Relaxed structures from a DFT study of BF3 adsorbed on amorphous SiO2 with 4.1 Si-CH3 per nm²

They can include metastable forms and reference structures, such as a clean host or a free molecule. Learned potentials proposed many of the starting structures, and made any amorphous part.

A slab (BC6F3H24O54Si29), relaxed in r2SCAN+rVV10 with the first 34 atoms held:
117
Lattice="12.0481 0 0 -0.1842 12.0409 0 0 0 28" pbc="T T F"
H 6.495 8.504 5
H 1.397 2.37 5.221
H 5.891 4.253 5.189
H 11.44 11.547 5.236
O 0.269 11.591 5.618
O 0.771 2.226 5.933
O 8.161 3.645 6.092
H 10.633 4.226 6.212
Si 6.606 3.958 6.436
Si 6.571 8.685 6.449
Si 0.771 0.764 6.654
O 7.192 10.182 6.744
H 2.94 4.14 6.884
Si 9.444 3.98 7.027
O 5.941 2.668 7.147
O 7.549 7.546 7.092
O 5.076 8.57 7.086
O 2.237 0.405 7.21
O 6.488 5.182 7.481
O 9.145 0.083 7.704
O 11.695 0.874 7.784
O 9.067 5.368 7.81
O 3.884 10.753 7.875
O 9.703 2.679 7.951
Si 7.654 6.183 7.968
Si 7.948 10.878 8
Si 3.326 0.06 8.346
Si 10.2 1.178 8.301
Si 4.285 9.267 8.312
O 8.806 9.659 8.647
O 2.967 8.441 8.835
O 6.863 11.426 9.101
O 5.329 9.28 9.562
O 2.308 11.819 9.685
Si 2.99 4.303 8.337
O 2.966 5.895 8.503
O 4.467 1.166 8.658
Si 5.354 2.52 8.666
O 4.362 3.746 8.983
O 1.77 3.616 9.162
O 7.331 6.452 9.53
Si 2.849 7.039 9.607
O 6.507 2.625 9.818
O 10.332 1.081 9.9
Si 9.225 9.478 10.201
O 1.426 6.85 10.371
O 10.711 10.027 10.431
O 11.697 3.273 10.581
O 4.144 7.035 10.596
Si 1.268 3.335 10.679
O 9.04 7.969 10.718
Si 7.108 11.449 10.711
O 9.012 3.136 10.821
Si 10.434 2.327 10.933
Si 4.975 8.411 10.921
Si 7.565 2.403 11.029
Si 7.694 7.092 10.969
Si 2.023 0.32 11.13
O 7.918 0.837 11.063
O 8.218 10.36 11.091
O 1.958 1.953 11.212
O 0.342 11.838 11.351
O 6.423 7.98 11.507
O 1.646 4.596 11.667
Si 11.462 10.592 11.742
O 5.892 11.201 11.744
Si 1.172 6.151 11.815
O 3.934 9.286 11.8
O 8.037 6.004 12.093
O 0.337 9.335 12.185
O 2.79 11.686 12.258
O 10.74 1.755 12.4
O 7.057 2.713 12.545
O 11.734 6.221 12.46
O 1.971 7.185 12.84
Si 3.38 10.319 12.921
O 10.423 11.174 12.861
H 10.416 4.314 13.131
H 8.931 3.452 13.259
Si 1.157 8.56 13.341
Si 6.002 11.167 13.406
Si 10.328 0.635 13.498
Si 8.582 5.836 13.63
C 9.502 4.238 13.719
H 7.07 9.037 13.74
H 8.311 10.283 13.697
O 8.767 0.946 13.839
F 4.539 7.366 13.756
O 6.22 0.649 13.928
Si 7.358 1.787 13.893
F 3.614 5.283 13.873
O 2.267 9.59 13.857
O 4.567 10.644 13.935
Si 11.321 6.655 14.021
O 9.732 6.967 13.993
C 7.31 10.055 14.051
B 3.64 6.543 14.26
O 0.063 8.047 14.402
H 6.355 5.391 14.556
H 9.77 3.946 14.732
H 0.368 0.696 14.769
H 0.007 4.415 14.825
C 7.18 6.059 14.807
H 6.812 7.085 14.758
C 11.357 0.806 15.01
H 7.3 10.089 15.144
C 11.923 5.408 15.251
F 2.981 6.902 15.348
H 11.215 1.782 15.479
C 7.154 2.714 15.467
H 6.15 3.141 15.505
H 0.838 5.746 15.636
H 11.102 0.037 15.742
H 7.872 3.502 15.658
H 7.489 5.862 15.835
H 11.243 5.326 16.102
H 7.224 1.98 16.274

A slab (BC6F3H24O54Si29), relaxed in r2SCAN+rVV10 with the first 34 atoms held:
117
Lattice="12.0481 0 0 -0.1842 12.0409 0 0 0 28" pbc="T T F"
H 6.495 8.504 5
H 1.397 2.37 5.221
H 5.891 4.253 5.189
H 11.44 11.547 5.236
O 0.269 11.591 5.618
O 0.771 2.226 5.933
O 8.161 3.645 6.092
H 10.633 4.226 6.212
Si 6.606 3.958 6.436
Si 6.571 8.685 6.449
Si 0.771 0.764 6.654
O 7.192 10.182 6.744
H 2.94 4.14 6.884
Si 9.444 3.98 7.027
O 5.941 2.668 7.147
O 7.549 7.546 7.092
O 5.076 8.57 7.086
O 2.237 0.405 7.21
O 6.488 5.182 7.481
O 9.145 0.083 7.704
O 11.695 0.874 7.784
O 9.067 5.368 7.81
O 3.884 10.753 7.875
O 9.703 2.679 7.951
Si 7.654 6.183 7.968
Si 7.948 10.878 8
Si 3.326 0.06 8.346
Si 10.2 1.178 8.301
Si 4.285 9.267 8.312
O 8.806 9.659 8.647
O 2.967 8.441 8.835
O 6.863 11.426 9.101
O 5.329 9.28 9.562
O 2.308 11.819 9.685
Si 2.996 4.304 8.335
O 2.987 5.898 8.479
O 4.468 1.165 8.658
Si 5.356 2.518 8.665
O 4.365 3.744 8.985
O 1.778 3.629 9.171
O 7.333 6.454 9.528
Si 2.854 7.03 9.592
O 6.512 2.622 9.812
O 10.332 1.085 9.901
Si 9.222 9.485 10.204
O 1.425 6.823 10.337
O 10.701 10.05 10.441
O 11.705 3.271 10.578
O 4.15 7.027 10.581
Si 1.275 3.336 10.685
O 9.045 7.974 10.716
Si 7.102 11.453 10.712
O 9.012 3.14 10.819
Si 10.435 2.333 10.933
Si 4.982 8.398 10.916
Si 7.567 2.406 11.027
Si 7.706 7.088 10.965
Si 2.028 0.318 11.132
O 7.918 0.838 11.067
O 8.202 10.354 11.092
O 1.971 1.953 11.214
O 0.343 11.851 11.36
O 6.424 7.96 11.513
O 1.647 4.595 11.68
O 5.881 11.211 11.743
Si 1.166 6.156 11.797
O 3.963 9.243 11.845
Si 11.445 10.618 11.755
O 8.064 5.994 12.077
O 0.306 9.357 12.213
O 2.798 11.663 12.247
O 10.732 1.778 12.407
O 11.71 6.218 12.419
O 7.044 2.725 12.534
O 1.936 7.197 12.807
Si 3.386 10.306 12.931
O 10.405 11.21 12.863
H 10.382 4.308 13.169
H 8.906 3.443 13.299
Si 1.163 8.554 13.32
Si 5.999 11.182 13.406
Si 10.314 0.665 13.513
Si 8.56 5.841 13.633
H 7.119 9.072 13.706
H 8.324 10.347 13.714
O 8.752 0.981 13.85
C 9.466 4.238 13.757
O 6.203 0.667 13.92
Si 7.336 1.809 13.893
O 2.264 9.581 13.859
O 4.57 10.646 13.945
Si 11.32 6.611 13.987
O 9.737 6.943 14.007
C 7.322 10.088 14.045
O 0.053 8.028 14.396
H 6.291 5.449 14.478
H 6.747 7.145 14.615
H 0.016 4.363 14.748
C 7.11 6.122 14.736
H 0.341 0.655 14.817
H 9.733 3.959 14.774
C 11.336 0.86 15.024
H 7.301 10.095 15.138
C -0.058 5.362 15.175
H 11.258 1.877 15.416
C 7.1 2.748 15.454
H 6.084 3.146 15.48
H 0.943 5.681 15.472
H 7.792 3.561 15.643
F 10.286 9.673 15.553
H 11.014 0.168 15.803
H 7.359 5.982 15.789
H 11.386 5.31 16.082
B 11.306 9.085 16.154
H 7.184 2.028 16.272
F 0.359 9.779 16.377
F 11.092 7.964 16.827

A slab (BC6F3H24O54Si29), relaxed in r2SCAN+rVV10 with the first 34 atoms held:
117
Lattice="12.0481 0 0 -0.1842 12.0409 0 0 0 28" pbc="T T F"
H 6.495 8.504 5
H 1.397 2.37 5.221
H 5.891 4.253 5.189
H 11.44 11.547 5.236
O 0.269 11.591 5.618
O 0.771 2.226 5.933
O 8.161 3.645 6.092
H 10.633 4.226 6.212
Si 6.606 3.958 6.436
Si 6.571 8.685 6.449
Si 0.771 0.764 6.654
O 7.192 10.182 6.744
H 2.94 4.14 6.884
Si 9.444 3.98 7.027
O 5.941 2.668 7.147
O 7.549 7.546 7.092
O 5.076 8.57 7.086
O 2.237 0.405 7.21
O 6.488 5.182 7.481
O 9.145 0.083 7.704
O 11.695 0.874 7.784
O 9.067 5.368 7.81
O 3.884 10.753 7.875
O 9.703 2.679 7.951
Si 7.654 6.183 7.968
Si 7.948 10.878 8
Si 3.326 0.06 8.346
Si 10.2 1.178 8.301
Si 4.285 9.267 8.312
O 8.806 9.659 8.647
O 2.967 8.441 8.835
O 6.863 11.426 9.101
O 5.329 9.28 9.562
O 2.308 11.819 9.685
Si 2.996 4.303 8.335
O 2.985 5.897 8.479
O 4.468 1.165 8.658
Si 5.356 2.518 8.665
O 4.365 3.744 8.985
O 1.778 3.627 9.17
O 7.33 6.456 9.527
Si 2.855 7.03 9.592
O 6.513 2.624 9.81
O 10.337 1.086 9.901
Si 9.223 9.487 10.205
O 1.428 6.82 10.343
O 10.7 10.055 10.451
O 11.704 3.277 10.578
O 4.151 7.027 10.58
Si 1.274 3.333 10.684
O 9.046 7.974 10.714
Si 7.103 11.454 10.713
O 9.013 3.141 10.819
Si 10.437 2.334 10.933
Si 4.985 8.398 10.915
Si 7.567 2.407 11.026
Si 7.706 7.089 10.963
Si 2.035 0.313 11.136
O 7.919 0.84 11.063
O 8.203 10.354 11.092
O 1.962 1.948 11.212
O 0.363 11.822 11.387
O 6.426 7.962 11.512
O 1.656 4.59 11.68
O 5.887 11.211 11.748
Si 1.183 6.15 11.803
O 3.965 9.246 11.842
Si 11.439 10.609 11.776
O 8.061 5.992 12.072
O 0.268 9.32 12.234
O 2.828 11.677 12.242
O 10.741 1.777 12.403
O 11.738 6.217 12.449
O 7.04 2.728 12.531
O 1.96 7.197 12.801
Si 3.404 10.317 12.927
O 10.405 11.214 12.88
H 10.385 4.307 13.171
H 8.897 3.463 13.281
Si 1.19 8.552 13.305
Si 6.012 11.185 13.412
Si 10.318 0.677 13.522
Si 8.561 5.851 13.627
H 7.143 9.081 13.702
H 8.339 10.365 13.725
O 8.751 0.992 13.841
C 9.464 4.246 13.752
O 2.266 9.598 13.84
O 6.205 0.67 13.922
Si 7.335 1.817 13.894
O 4.585 10.639 13.947
Si 11.311 6.581 14.009
O 9.743 6.958 13.976
C 7.339 10.096 14.05
O 0.102 7.998 14.421
H 6.304 5.457 14.501
H 6.75 7.158 14.611
C 7.121 6.14 14.74
H 0.334 0.706 14.837
H 9.718 3.952 14.768
H 0.044 4.357 14.771
C 11.325 0.894 15.036
H 7.308 10.094 15.143
C 11.956 5.342 15.215
H 11.222 1.911 15.42
C 7.099 2.757 15.454
H 6.077 3.14 15.486
H 7.78 3.58 15.636
H 0.875 5.693 15.58
H 11.017 0.196 15.816
H 7.384 6.016 15.792
F 11.764 9.967 15.783
B -0.049 8.665 16.047
H 11.301 5.252 16.082
H 7.2 2.041 16.273
F 10.951 7.95 16.515
F 1.149 8.375 16.585

A slab (BC6F3H24O54Si29), relaxed in r2SCAN+rVV10 with the first 34 atoms held:
117
Lattice="12.0481 0 0 -0.1842 12.0409 0 0 0 28" pbc="T T F"
H 6.495 8.504 5
H 1.397 2.37 5.221
H 5.891 4.253 5.189
H 11.44 11.547 5.236
O 0.269 11.591 5.618
O 0.771 2.226 5.933
O 8.161 3.645 6.092
H 10.633 4.226 6.212
Si 6.606 3.958 6.436
Si 6.571 8.685 6.449
Si 0.771 0.764 6.654
O 7.192 10.182 6.744
H 2.94 4.14 6.884
Si 9.444 3.98 7.027
O 5.941 2.668 7.147
O 7.549 7.546 7.092
O 5.076 8.57 7.086
O 2.237 0.405 7.21
O 6.488 5.182 7.481
O 9.145 0.083 7.704
O 11.695 0.874 7.784
O 9.067 5.368 7.81
O 3.884 10.753 7.875
O 9.703 2.679 7.951
Si 7.654 6.183 7.968
Si 7.948 10.878 8
Si 3.326 0.06 8.346
Si 10.2 1.178 8.301
Si 4.285 9.267 8.312
O 8.806 9.659 8.647
O 2.967 8.441 8.835
O 6.863 11.426 9.101
O 5.329 9.28 9.562
O 2.308 11.819 9.685
Si 2.995 4.304 8.336
O 2.988 5.897 8.493
O 4.469 1.165 8.657
Si 5.356 2.517 8.665
O 4.364 3.743 8.987
O 1.773 3.625 9.162
O 7.333 6.449 9.531
Si 2.848 7.036 9.6
O 6.514 2.624 9.811
O 10.335 1.085 9.901
Si 9.233 9.484 10.2
O 1.417 6.825 10.343
O 10.716 10.035 10.434
O 11.703 3.275 10.581
O 4.141 7.039 10.594
Si 1.274 3.337 10.679
O 9.047 7.971 10.713
Si 7.11 11.447 10.713
O 9.015 3.14 10.828
Si 10.438 2.33 10.935
Si 4.973 8.415 10.924
Si 7.569 2.399 11.023
Si 7.694 7.108 10.959
Si 2.028 0.32 11.133
O 7.927 0.835 11.055
O 8.22 10.357 11.09
O 1.967 1.955 11.21
O 0.344 11.846 11.357
O 6.424 7.982 11.501
O 1.656 4.595 11.669
Si 11.463 10.6 11.75
Si 1.174 6.154 11.805
O 3.943 9.285 11.814
O 5.903 11.203 11.756
O 8.039 6.018 12.091
O 0.332 9.344 12.199
O 2.796 11.684 12.257
O 10.74 1.768 12.407
H 4.578 5.201 12.368
O 7.043 2.708 12.531
O 11.735 6.192 12.463
O 1.968 7.196 12.799
Si 3.386 10.321 12.932
O 10.415 11.187 12.857
H 8.883 3.472 13.269
H 10.418 4.25 13.271
Si 1.178 8.553 13.331
C 4.444 5.007 13.434
Si 6.01 11.163 13.422
Si 10.319 0.645 13.501
H 3.677 4.245 13.571
Si 8.639 5.854 13.584
H 8.297 10.213 13.658
O 8.76 0.969 13.84
C 9.453 4.229 13.776
H 5.391 4.589 13.788
O 6.227 0.648 13.942
Si 7.345 1.802 13.896
F 4.762 7.457 13.939
H 7.013 9.018 13.894
O 2.271 9.593 13.861
O 4.567 10.659 13.945
Si 11.353 6.648 14.024
O 9.756 6.97 13.981
C 7.31 10.052 14.084
B 4.16 6.308 14.227
O 0.087 8.037 14.401
F 7.426 6.056 14.591
H 0.355 0.692 14.783
H 9.61 3.95 14.816
H 11.95 4.385 14.899
C 11.342 0.81 15.017
H 7.365 10.186 15.167
H 7.277 3.867 15.322
C 11.94 5.41 15.263
F 3.373 6.335 15.299
C 7.132 2.797 15.432
H 11.204 1.786 15.487
H 0.913 5.681 15.541
H 11.079 0.042 15.747
H 6.113 2.633 15.788
H 7.811 2.436 16.208
H 11.335 5.445 16.172
